Relaxed structures: Al2TeSe4

A uniaxial stress strained Al2TeSe4 along [110]. Positive strain is tensile. Indices refer to the conventional cell of the ordered crystal (I4/m). The atoms and the rest of the lattice relaxed, so that the only stress is the imposed one.

Al2TeSe4 (I4/m), relaxed in PBEsol+D3(BJ) (VASP):
{"group": "I4/m", "cell": {"a": 7.212, "c": 6.267}, "sites": [["Al", "4d", 0, 0.5, 0.25], ["Se", "8h", 0.1636, 0.306, 0.5], ["Te", "2a", 0, 0, 0]]}

Al2TeSe4 (I4/m), relaxed in SOGGA (VASP):
{"group": "I4/m", "cell": {"a": 7.333, "c": 6.317}, "sites": [["Al", "4d", 0, 0.5, 0.25], ["Se", "8h", 0.1661, 0.3131, 0.5], ["Te", "2a", 0, 0, 0]]}

Al2TeSe4 (I4/m), relaxed in LDA (CP2K):
{"group": "I4/m", "cell": {"a": 7.4, "c": 6.3}, "sites": [["Al", "4d", 0, 0.5, 0.25], ["Se", "8h", 0.1648, 0.3185, 0.5], ["Te", "2a", 0, 0, 0]]}

Al2TeSe4 (I4/m), -1% uniaxial strain along [110], relaxed in r2SCAN (our DFT code):
{"group": "C2/m", "cell": {"a": 10.771, "b": 6.38, "c": 7.654, "beta": 134.69}, "sites": [["Al", "4h", 0, 0.2504, 0.5], ["Se", "4i", 0.1659, 0, 0.4959], ["Se", "4i", 0.1671, 0.5, 0.8333], ["Te", "2a", 0, 0, 0]]}

Al2TeSe4 (I4/m), -1% uniaxial strain along [110], relaxed in PBEsol (our DFT code):
{"group": "C2/m", "cell": {"a": 10.418, "b": 6.354, "c": 7.403, "beta": 134.63}, "sites": [["Al", "4h", 0, 0.2506, 0.5], ["Se", "4i", 0.1646, 0.5, 0.8469], ["Se", "4i", 0.1816, 0, 0.5137], ["Te", "2a", 0, 0, 0]]}

Al2TeSe4 (I4/m), -1% uniaxial strain along [110], relaxed in PBEsol+D3(BJ) (VASP):
{"group": "C2/m", "cell": {"a": 10.096, "b": 6.274, "c": 7.17, "beta": 134.51}, "sites": [["Al", "4h", 0, 0.2509, 0.5], ["Se", "4i", 0.1615, 0.5, 0.8573], ["Se", "4i", 0.1948, 0, 0.5299], ["Te", "2a", 0, 0, 0]]}

Al2TeSe4 (I4/m), -1% uniaxial strain along [110], relaxed in SOGGA (VASP):
{"group": "C2/m", "cell": {"a": 10.268, "b": 6.324, "c": 7.295, "beta": 134.59}, "sites": [["Al", "4h", 0, 0.2508, 0.5], ["Se", "4i", 0.1639, 0.5, 0.8527], ["Se", "4i", 0.1881, 0, 0.5209], ["Te", "2a", 0, 0, 0]]}

Al2TeSe4 (I4/m), -1% uniaxial strain along [110], relaxed in LDA (CP2K):
{"group": "C2/m", "cell": {"a": 10.361, "b": 6.309, "c": 7.362, "beta": 134.61}, "sites": [["Al", "4h", 0, 0.2506, 0.5], ["Se", "4i", 0.1625, 0.5, 0.8461], ["Se", "4i", 0.1829, 0, 0.5171], ["Te", "2a", 0, 0, 0]]}

Al2TeSe4 (I4/m), -2% uniaxial strain along [110], relaxed in r2SCAN (our DFT code):
{"group": "C2/m", "cell": {"a": 10.662, "b": 6.39, "c": 7.617, "beta": 134.35}, "sites": [["Al", "4h", 0, 0.2508, 0.5], ["Se", "4i", 0.1648, 0.5, 0.8332], ["Se", "4i", 0.1675, 0, 0.4967], ["Te", "2a", 0, 0, 0]]}

Al2TeSe4 (I4/m), -2% uniaxial strain along [110], relaxed in PBEsol (our DFT code):
{"group": "C2/m", "cell": {"a": 10.312, "b": 6.362, "c": 7.364, "beta": 134.22}, "sites": [["Al", "4h", 0, 0.2513, 0.5], ["Se", "4i", 0.1624, 0.5, 0.8467], ["Se", "4i", 0.1829, 0, 0.514], ["Te", "2a", 0, 0, 0]]}

Al2TeSe4 (I4/m), -2% uniaxial strain along [110], relaxed in PBEsol+D3(BJ) (VASP):
{"group": "C2/m", "cell": {"a": 9.994, "b": 6.281, "c": 7.127, "beta": 133.98}, "sites": [["Al", "4h", 0, 0.252, 0.5], ["Se", "4i", 0.1594, 0.5, 0.857], ["Se", "4i", 0.1954, 0, 0.5294], ["Te", "2a", 0, 0, 0]]}

Al2TeSe4 (I4/m), -2% uniaxial strain along [110], relaxed in SOGGA (VASP):
{"group": "C2/m", "cell": {"a": 10.164, "b": 6.331, "c": 7.256, "beta": 134.14}, "sites": [["Al", "4h", 0, 0.2516, 0.5], ["Se", "4i", 0.1616, 0.5, 0.8524], ["Se", "4i", 0.1891, 0, 0.5208], ["Te", "2a", 0, 0, 0]]}

Al2TeSe4 (I4/m), -2% uniaxial strain along [110], relaxed in LDA (CP2K):
{"group": "C2/m", "cell": {"a": 10.256, "b": 6.318, "c": 7.323, "beta": 134.2}, "sites": [["Al", "4h", 0, 0.2513, 0.5], ["Se", "4i", 0.1602, 0.5, 0.8457], ["Se", "4i", 0.1841, 0, 0.5173], ["Te", "2a", 0, 0, 0]]}

Al2TeSe4 (I4/m), -3% uniaxial strain along [110], relaxed in r2SCAN (our DFT code):
{"group": "C2/m", "cell": {"a": 10.553, "b": 6.4, "c": 7.578, "beta": 133.99}, "sites": [["Al", "4h", 0, 0.2513, 0.5], ["Se", "4i", 0.1626, 0.5, 0.8331], ["Se", "4i", 0.169, 0, 0.4974], ["Te", "2a", 0, 0, 0]]}

Al2TeSe4 (I4/m), -3% uniaxial strain along [110], relaxed in PBEsol (our DFT code):
{"group": "C2/m", "cell": {"a": 10.207, "b": 6.371, "c": 7.329, "beta": 133.78}, "sites": [["Al", "4h", 0, 0.2521, 0.5], ["Se", "4i", 0.1601, 0.5, 0.8462], ["Se", "4i", 0.1839, 0, 0.5138], ["Te", "2a", 0, 0, 0]]}

Al2TeSe4 (I4/m), -3% uniaxial strain along [110], relaxed in PBEsol+D3(BJ) (VASP):
{"group": "C2/m", "cell": {"a": 9.892, "b": 6.291, "c": 7.084, "beta": 133.43}, "sites": [["Al", "4h", 0, 0.2531, 0.5], ["Se", "4i", 0.1573, 0.5, 0.8566], ["Se", "4i", 0.1959, 0, 0.5286], ["Te", "2a", 0, 0, 0]]}

Al2TeSe4 (I4/m), -3% uniaxial strain along [110], relaxed in SOGGA (VASP):
{"group": "C2/m", "cell": {"a": 10.061, "b": 6.339, "c": 7.216, "beta": 133.65}, "sites": [["Al", "4h", 0, 0.2525, 0.5], ["Se", "4i", 0.1594, 0.5, 0.8521], ["Se", "4i", 0.1899, 0, 0.5204], ["Te", "2a", 0, 0, 0]]}

Al2TeSe4 (I4/m), -3% uniaxial strain along [110], relaxed in LDA (CP2K):
{"group": "C2/m", "cell": {"a": 10.151, "b": 6.328, "c": 7.284, "beta": 133.75}, "sites": [["Al", "4h", 0, 0.2521, 0.5], ["Se", "4i", 0.1579, 0.5, 0.8453], ["Se", "4i", 0.1851, 0, 0.5172], ["Te", "2a", 0, 0, 0]]}

Al2TeSe4 (I4/m), -3% uniaxial strain along [110], other dimensions held, relaxed in r2SCAN (our DFT code):
{"group": "C2/m", "cell": {"a": 10.553, "b": 6.372, "c": 7.579, "beta": 134.13}, "sites": [["Al", "4h", 0, 0.2488, 0.5], ["Se", "4i", 0.1713, 0, 0.8341], ["Se", "4i", 0.1715, 0.5, 0.5017], ["Te", "2a", 0, 0, 0]]}

Al2TeSe4 (I4/m), -3% uniaxial strain along [110], other dimensions held, relaxed in PBEsol (our DFT code):
{"group": "C2/m", "cell": {"a": 10.207, "b": 6.346, "c": 7.33, "beta": 134.13}, "sites": [["Al", "4h", 0, 0.2483, 0.5], ["Se", "4i", 0.1695, 0.5, 0.4841], ["Se", "4i", 0.1874, 0, 0.8478], ["Te", "2a", 0, 0, 0]]}

Al2TeSe4 (I4/m), -3% uniaxial strain along [110], other dimensions held, relaxed in PBEsol+D3(BJ) (VASP):
{"group": "C2/m", "cell": {"a": 9.892, "b": 6.266, "c": 7.104, "beta": 134.13}, "sites": [["Al", "4h", 0, 0.2477, 0.5], ["Se", "4i", 0.1665, 0.5, 0.4685], ["Se", "4i", 0.2008, 0, 0.8584], ["Te", "2a", 0, 0, 0]]}

Al2TeSe4 (I4/m), -3% uniaxial strain along [110], other dimensions held, relaxed in SOGGA (VASP):
{"group": "C2/m", "cell": {"a": 10.06, "b": 6.317, "c": 7.225, "beta": 134.13}, "sites": [["Al", "4h", 0, 0.248, 0.5], ["Se", "4i", 0.1688, 0.5, 0.4772], ["Se", "4i", 0.194, 0, 0.8537], ["Te", "2a", 0, 0, 0]]}

Al2TeSe4 (I4/m), -3% uniaxial strain along [110], other dimensions held, relaxed in LDA (CP2K):
{"group": "C2/m", "cell": {"a": 10.151, "b": 6.3, "c": 7.29, "beta": 134.13}, "sites": [["Al", "4h", 0, 0.2483, 0.5], ["Se", "4i", 0.1673, 0.5, 0.4807], ["Se", "4i", 0.1886, 0, 0.8468], ["Te", "2a", 0, 0, 0]]}
